Relaxed structures: amorphous Ni71Si18W11

A learned potential made each cell by melting and quenching, and DFT then relaxed it at 0 K.

A cell of the glass, with its volume free (Ni71Si18W11), relaxed in r2SCAN:
100
Lattice="10.4299 0 0 0 10.4299 0 0 0 10.4299" pbc="T T T"
Ni 4.839 5.087 0.055
Ni 8.692 6.093 0.063
Ni 7.05 0.722 0.273
Ni 0.313 2.345 0.325
Ni 9.743 0.134 0.374
Ni 1.884 0.485 0.41
Ni 2.63 3.037 0.477
Si 1.382 8.621 0.652
Ni 9.634 8.166 0.938
Ni 8.992 3.915 1.085
Ni 4.997 2.932 1.185
Ni 0.749 6.389 1.296
Ni 3.494 9.261 1.279
Ni 5.883 9.292 1.503
Ni 6.901 5.091 1.606
Ni 2.972 5.235 1.565
W 4.842 7.031 1.763
Ni 7.261 2.641 1.935
Ni 7.423 7.504 1.861
Ni 0.814 3.971 2.033
W 8.306 9.839 2.148
Ni 3.649 1.091 2.204
Si 5.911 0.859 2.308
Ni 1.417 1.699 2.277
Ni 0.494 9.97 2.456
Ni 2.486 7.582 2.582
W 9.483 1.898 2.698
W 9.105 5.879 2.681
Si 5.15 4.639 2.876
W 2.957 3.337 3.165
Si 1.376 5.701 3.377
Ni 0.197 7.86 3.36
Si 2.711 9.798 3.473
Ni 5.271 2.548 3.602
Ni 6.385 6.376 3.719
Ni 6.663 9.354 3.835
Ni 4.465 8.325 3.858
Ni 7.299 1.312 4.028
Ni 3.657 5.977 3.978
W 7.504 3.977 4.144
Ni 10.106 4.022 4.079
Ni 8.434 7.738 4.175
Ni 4.719 0.307 4.262
Ni 9.21 10.226 4.36
Ni 1.257 2.073 4.575
Ni 1.003 9.692 4.909
Ni 10.283 6.2 5.084
Ni 9.214 2.152 5.166
Ni 1.99 4.443 5.17
W 1.997 7.481 5.238
Ni 4.629 4.135 5.26
Si 3.566 1.9 5.365
Si 6.526 7.851 5.444
Ni 3.296 9.63 5.897
Ni 5.829 2.101 5.966
Ni 6.547 5.591 5.997
Ni 4.493 7.335 6.101
Ni 5.82 9.874 6.204
Si 7.702 0.811 6.251
Ni 9.04 4.513 6.258
Si 0.463 3.19 6.387
Si 8.508 6.706 6.398
Ni 8.306 9.041 6.378
Ni 10.049 0.283 6.608
Si 3.408 5.491 6.648
Ni 1.867 1.262 6.767
Ni 0.028 7.811 6.917
Si 7.237 3.58 7.002
Ni 3.078 3.298 7.229
Ni 1.034 5.374 7.212
Si 1.472 9.518 7.258
Ni 4.289 0.907 7.629
Ni 9.088 2.298 7.595
Ni 5.268 4.29 7.713
Ni 2.49 7.391 7.779
Ni 6.683 7.901 7.795
Si 4.45 8.829 7.782
Ni 7.371 5.644 8.268
Ni 6.622 1.882 8.353
Ni 4.725 6.489 8.48
Ni 0.996 3.227 8.567
W 8.547 10.375 8.592
Si 8.908 7.554 8.719
Ni 6.121 10.09 8.676
Ni 0.434 0.897 8.789
Ni 9.252 4.331 8.859
Si 2.588 1.627 8.961
Ni 0.246 8.975 9.104
W 2.752 5.013 9.159
Ni 2.795 9.492 9.165
Ni 4.48 2.889 9.306
Ni 0.632 6.611 9.301
Ni 8.676 2.102 9.871
W 6.926 3.771 9.916
Ni 5.03 8.405 9.957
Si 6.503 6.636 10.127
Ni 7.573 8.747 10.182
Si 0.465 4.615 10.345
W 4.572 0.657 10.354
Ni 3.008 7.139 10.374

A cell of the glass, with its volume free (Ni71Si18W11), relaxed in r2SCAN:
100
Lattice="10.4155 0 0 0 10.4155 0 0 0 10.4155" pbc="T T T"
Ni 3.055 8.875 0.234
Ni 9.079 4.363 0.382
Ni 4.865 4.706 0.563
Si 5.117 7.468 0.583
Si 3.327 0.827 0.728
Ni 5.423 2.058 0.721
Si 6.954 4.026 0.701
Ni 9.91 1.235 0.772
Ni 3.055 6.466 0.839
Si 1.074 7.656 1.008
Ni 5.184 9.876 1.071
Ni 7.554 0.258 1.228
Si 2.898 3.977 1.192
Ni 1.013 5.282 1.206
Si 9.439 9.408 1.157
Ni 9.267 6.474 1.434
Ni 1.683 2.065 1.547
Ni 1.382 9.996 1.629
Ni 8.072 2.407 1.96
Si 10.294 3.387 1.97
Ni 6.58 6.059 1.971
Ni 7.678 8.324 2.197
Ni 4.058 8.062 2.465
Ni 5.924 3.603 2.625
Ni 8.321 4.562 2.661
Ni 3.599 10.37 2.762
Ni 3.794 2.492 2.908
Ni 5.837 1.204 2.975
W 4.289 5.59 2.977
Ni 10.206 8.097 2.995
Ni 2.007 6.771 3.132
Ni 10.07 0.118 3.189
Ni 1.925 3.948 3.258
Ni 0.033 5.436 3.314
Si 5.792 9.427 3.342
Si 7.971 0.728 3.457
Ni 1.8 1.215 3.738
Si 8.457 6.699 3.698
Ni 9.688 2.608 3.907
Ni 6.112 7.328 3.906
W 1.84 9.076 3.948
Ni 6.731 5.099 4.269
Ni 8.036 8.919 4.5
Ni 7.287 2.726 4.655
Si 4.883 3.7 4.7
Ni 3.838 7.805 4.795
W 4.134 0.53 5.031
Ni 8.894 4.716 4.984
W 2.749 5.47 5.121
Ni 6.59 0.386 5.239
Ni 0.076 6.755 5.284
Ni 9.004 0.825 5.416
Ni 2.877 2.793 5.376
Ni 0.768 4.165 5.39
Ni 10.25 9.206 5.423
Si 0.681 1.837 5.547
Ni 5.112 5.909 5.638
Ni 1.874 0.058 5.949
Ni 7.915 6.823 5.988
W 5.944 8.457 6.077
Ni 5.364 2.264 6.303
Ni 1.86 8.012 6.298
Ni 9.439 2.904 6.507
W 7.084 4.294 6.664
Ni 8.138 9.568 6.841
Si 9.847 5.244 6.931
Ni 3.759 9.325 6.857
Si 3.761 6.977 7.178
Ni 1.637 5.727 7.286
Ni 5.723 0.094 7.437
Ni 10.368 0.361 7.434
Ni 3.293 1.513 7.395
W 7.581 1.683 7.392
W 4.013 4.164 7.457
W 10.108 7.976 7.634
W 1.494 3.214 7.741
Ni 6.067 6.414 7.665
Si 1.954 9.668 8.13
Ni 8.315 6.071 8.319
Si 7.415 8.126 8.318
Ni 8.993 3.844 8.566
Ni 5.404 2.236 8.652
Ni 5.085 8.497 8.769
Ni 6.386 4.299 8.94
Ni 2.191 7.468 8.873
Si 9.829 1.821 9.008
Ni 3.987 0.199 9.156
Ni 4.388 6.168 9.205
Ni 8.615 10.218 9.232
W 0.148 5.875 9.385
Ni 1.557 1.024 9.472
Ni 2.461 4.908 9.47
Si 6.309 0.339 9.651
Ni 3.292 2.7 9.721
Ni 0.518 9.166 9.776
Ni 7.702 2.171 9.913
Ni 9.03 7.779 9.968
Ni 0.735 3.331 10.117
Ni 6.881 6.294 10.119
Ni 6.932 8.714 10.414

A cell of the glass, with its volume free (Ni71Si18W11), relaxed in r2SCAN:
100
Lattice="10.4289 0 0 0 10.4289 0 0 0 10.4289" pbc="T T T"
Si 7.723 0.193 0.029
Ni 8.341 7.434 0.016
Ni 8.772 2.349 0.45
Ni 6.408 6.235 0.367
Ni 6.4 8.758 0.525
Ni 4.17 7.761 0.726
Ni 0.36 4.592 0.837
W 0.042 0.448 0.892
W 2.047 6.408 0.93
Ni 4.436 10.142 1
Ni 0.024 8.197 1.113
Ni 2.45 1.143 1.244
Ni 2.702 3.962 1.256
Ni 5.441 4.185 1.388
Ni 4.574 2.092 1.594
W 2.25 9.163 1.715
Si 9.405 6.228 1.786
Ni 8.434 9.391 1.802
Ni 0.644 2.59 1.937
Ni 6.497 0.455 1.97
Si 7.038 2.731 2.247
Si 5.093 6.293 2.182
Ni 9.037 3.904 2.306
Ni 7.277 7.276 2.368
Ni 8.991 1.377 2.727
Ni 5.185 8.694 2.771
Ni 3.166 7.222 3.016
Ni 0.023 9.657 3.051
Si 2.846 2.724 3.157
W 1.21 4.906 3.241
Ni 0.741 7.296 3.223
Ni 1.494 0.866 3.343
Ni 6.701 4.976 3.328
W 4.212 0.471 3.399
Ni 3.813 4.832 3.384
Ni 5.292 2.888 3.788
Ni 9.004 8.088 3.937
Ni 9.151 5.514 3.995
Ni 6.87 1.092 4.186
Ni 8.006 3.172 4.345
Ni 2.255 9.177 4.267
W 0.094 2.811 4.397
Si 8.744 10.368 4.449
Ni 5.15 6.776 4.479
Si 7.345 6.852 4.583
Ni 6.656 9.109 4.657
Si 4.314 8.817 5.109
Ni 2.291 6.817 5.189
Ni 2.355 3.73 5.254
W 2.681 1.284 5.42
Si 0.34 7.993 5.407
Ni 0.482 10.379 5.426
Si 4.056 5.196 5.639
Ni 5.105 0.714 5.725
Ni 0.453 5.213 5.67
W 6.616 4.824 5.929
Ni 4.63 3.074 6.012
Ni 8.836 6.427 6.222
Ni 6.981 2.329 6.286
Si 8.976 3.915 6.272
Ni 8.678 8.914 6.257
Ni 9.206 1.387 6.369
Ni 6.589 7.483 6.641
Si 7.052 10.4 6.609
Ni 4.134 7.102 6.798
W 2.416 8.983 6.986
Ni 0.6 3.207 7.12
Ni 2.368 5.253 7.143
Ni 5.067 9.262 7.26
Si 1.167 1.062 7.405
Ni 0.763 7.065 7.431
Ni 3.542 0.633 7.689
Ni 2.936 2.97 7.709
Ni 0.057 9.465 7.655
Ni 4.835 4.912 7.884
Ni 9.769 5.158 8.006
W 5.451 2.276 8.103
Si 9.031 7.457 8.239
Ni 7.953 3.412 8.338
Ni 7.278 5.858 8.268
Ni 7.67 1.078 8.428
Ni 7.374 8.98 8.469
Ni 9.953 1.31 8.92
Ni 2.831 6.926 8.85
W 5.377 7.448 8.935
Ni 5.624 0.017 9.274
Ni 3.569 9.158 9.323
Ni 1.642 0.144 9.421
Si 10.103 3.515 9.387
Ni 1.852 4.772 9.363
Si 1.274 8.393 9.541
Si 6.263 4.313 9.649
Ni 9.455 9.395 9.71
Ni 4.078 3.355 9.807
Ni 0.07 6.476 9.823
Si 3.723 1.168 9.857
Ni 1.596 2.491 9.879
Ni 4.118 5.578 10.282
Ni 6.383 2.139 10.423
Ni 8.501 4.906 10.373

A cell of the glass, with its volume free (Ni71Si18W11), relaxed in r2SCAN:
100
Lattice="10.4174 0 0 0 10.4174 0 0 0 10.4174" pbc="T T T"
Ni 7.716 3.029 0.176
Ni 1.993 6.69 0.18
Ni 0.527 9.607 0.218
W 3.06 9.408 0.278
Ni 4.55 7.392 0.491
Ni 9.317 0.987 0.639
Ni 5.986 5.213 0.725
W 7.069 7.514 0.916
Ni 9.001 5.079 0.962
W 10.092 7.22 1.081
Ni 6.99 0.073 1.151
W 1.527 1.309 1.196
Ni 4.186 0.833 1.448
Ni 5.69 2.646 1.583
Ni 3.291 3.061 1.578
W 1.102 4.501 1.633
Ni 3.558 5.466 1.653
Ni 5.167 9.097 1.947
Ni 9.014 9.177 2.101
Ni 9.738 2.877 2.189
Si 7.703 1.921 2.27
Ni 1.419 9.131 2.329
Ni 7.424 4.279 2.443
Si 3.391 7.777 2.415
Ni 1.539 6.61 2.713
Ni 10.213 0.545 2.856
Ni 5.809 6.719 2.885
Si 5.07 4.421 3.034
Ni 8.281 6.954 2.983
Ni 5.754 0.532 3.349
Si 7.063 9.044 3.28
Ni 1.434 2.255 3.366
W 9.901 5.187 3.498
W 3.136 0.01 3.585
Ni 4.025 2.248 3.63
Ni 2.443 4.289 3.734
Si 10.416 7.956 3.741
Ni 6.317 2.778 4.076
Ni 3.768 6.127 4.057
Ni 8.066 0.924 4.241
Ni 8.642 3.246 4.313
Ni 7.365 5.296 4.546
Ni 2.228 8.088 4.505
W 4.704 8.57 4.552
Ni 8.907 9.224 4.726
Ni 0.962 10.083 4.772
Si 10.183 1.555 4.885
Ni 7.017 7.563 5.116
Ni 1.121 6.116 5.244
Ni 0.492 3.686 5.312
Ni 4.472 3.828 5.375
Ni 9.218 6.915 5.379
Ni 2.455 2.112 5.502
Ni 6.651 9.833 5.473
Ni 4.554 0.67 5.607
Si 5.491 5.949 5.61
Si 6.733 1.66 6.033
Si 2.479 4.555 6.083
Si 8.993 4.764 6.1
Ni 3.47 6.782 6.28
Ni 6.701 3.878 6.425
Ni 3.038 9.315 6.385
Ni 8.938 2.595 6.571
Ni 10.341 8.811 6.64
Ni 8.623 0.258 6.729
Ni 0.561 0.969 6.892
Ni 7.352 6.114 7.149
Si 1.665 7.626 7.217
W 5.45 8.225 7.161
Si 2.803 0.994 7.404
Ni 10.188 6.156 7.409
Ni 4.933 2.122 7.511
Ni 4.739 4.992 7.597
W 7.997 8.438 7.639
Ni 6.294 0.094 7.66
Ni 2.999 3.223 7.748
Ni 0.603 3.598 7.842
Ni 2.187 5.607 8.146
Ni 7.088 2.44 8.338
Ni 8.776 4.325 8.427
Ni 1.798 9.607 8.509
Ni 4.178 10.02 8.481
Si 9.973 10.027 8.579
Si 9.305 2.043 8.685
Ni 3.493 7.709 8.706
Si 6.668 4.634 8.94
Ni 5.979 6.767 9.094
Ni 0.229 7.774 9.083
Ni 1.018 1.417 9.237
Ni 7.888 0.395 9.257
Ni 8.442 6.548 9.397
Si 0.169 5.414 9.545
Ni 3.373 1.518 9.712
Si 4.025 5.595 9.703
Ni 6.024 9.11 9.733
Si 5.684 1.117 9.798
Ni 4.93 3.381 9.752
W 2.253 3.77 9.927
Ni 8.643 8.843 10.128
Ni 10.235 3.226 10.31

A cell of the glass, with its volume free (Ni71Si18W11), relaxed in r2SCAN:
100
Lattice="10.4025 0 0 0 10.4025 0 0 0 10.4025" pbc="T T T"
Si 8.215 6.19 0.145
Si 9.339 10.233 0.096
Ni 4.726 8.009 0.182
Ni 3.611 2.573 0.34
Ni 9.766 4.219 0.311
Ni 5.56 5.459 0.304
W 4.346 0.158 0.666
W 6.887 9.491 0.671
Ni 0.033 1.836 0.805
Si 5.596 3.276 1.116
Ni 1.523 5.331 1.239
Ni 8.941 8.173 1.289
Ni 2.729 8.859 1.257
Ni 7.56 4.43 1.483
Ni 6.505 7.154 1.559
Ni 0.597 9.861 1.65
Ni 6.628 1.259 1.687
Si 2.07 2.017 1.829
W 3.733 6.507 1.836
Si 0.887 7.557 1.802
Ni 9.656 5.85 2.149
Si 8.76 2.511 2.162
Ni 8.74 0.151 2.412
Ni 3.177 4.026 2.506
Ni 4.455 1.81 2.629
Ni 0.526 3.662 2.566
Ni 5.48 4.97 2.746
W 4.844 9.188 2.789
Ni 2.692 0.085 2.994
Ni 7.33 8.732 3.145
Si 7.706 6.239 3.224
Ni 0.315 1.376 3.26
Ni 6.606 2.945 3.339
Ni 9.664 7.919 3.536
Ni 2.406 8.02 3.586
Ni 8.668 4.151 3.722
W 1.197 5.833 3.796
Ni 5.586 7.073 3.895
Si 0.641 9.63 3.882
Ni 6.727 0.519 3.971
Ni 2.426 2.162 4.112
Ni 3.663 5.729 4.155
Ni 8.728 1.839 4.489
Si 0.115 3.445 4.835
W 4.508 0.862 4.906
Ni 6.734 4.989 4.937
W 4.606 3.522 4.959
Ni 9.47 5.975 4.955
Ni 7.623 7.392 5.208
W 8.724 9.785 5.158
Ni 2.203 4.14 5.282
Ni 4.064 8.264 5.288
Si 6.112 9.035 5.293
Ni 2.398 10.006 5.358
Ni 6.803 2.488 5.624
Ni 0.619 8.084 5.586
W 0.433 0.901 5.803
Ni 2.442 6.529 5.914
Ni 4.784 5.981 6.191
Ni 2.697 1.885 6.469
W 8.544 4.105 6.492
Ni 6.561 0.396 6.624
Ni 0.576 5.321 6.689
Ni 8.811 1.507 6.936
Si 9.262 7.323 6.867
Ni 0.64 2.98 7.09
Ni 6.04 4.207 7.073
Si 2.566 8.491 7.058
Ni 4.938 2.138 7.21
Ni 7.203 6.238 7.216
Ni 4.144 10.228 7.157
Ni 7.47 8.714 7.267
Ni 9.835 9.585 7.429
W 3.222 4.19 7.486
Ni 5.107 7.967 7.491
Ni 1.738 0.094 7.826
Ni 0.806 7.404 8.045
Si 7.064 2.396 8.06
Ni 3.178 6.578 8.197
Ni 9.332 5.635 8.466
Si 5.267 5.807 8.511
Si 3.355 1.582 8.705
Si 9.526 3.239 8.745
Ni 7.858 0.163 8.798
Si 5.708 9.647 8.794
Ni 10.282 1.12 8.882
Si 1.222 5.275 9.02
Ni 5.107 3.58 9.184
Ni 7.423 4.419 9.209
Ni 8.889 8.222 9.217
Ni 3.232 9.162 9.209
Ni 1.514 3.062 9.445
Ni 6.669 7.405 9.381
Ni 5.879 1.404 9.693
Ni 0.771 9.084 9.738
Ni 3.288 4.886 10.079
Ni 2.327 7.119 10.234
Ni 2.004 0.64 10.317
Ni 8.179 2.134 10.285
Ni 10.398 6.721 10.317
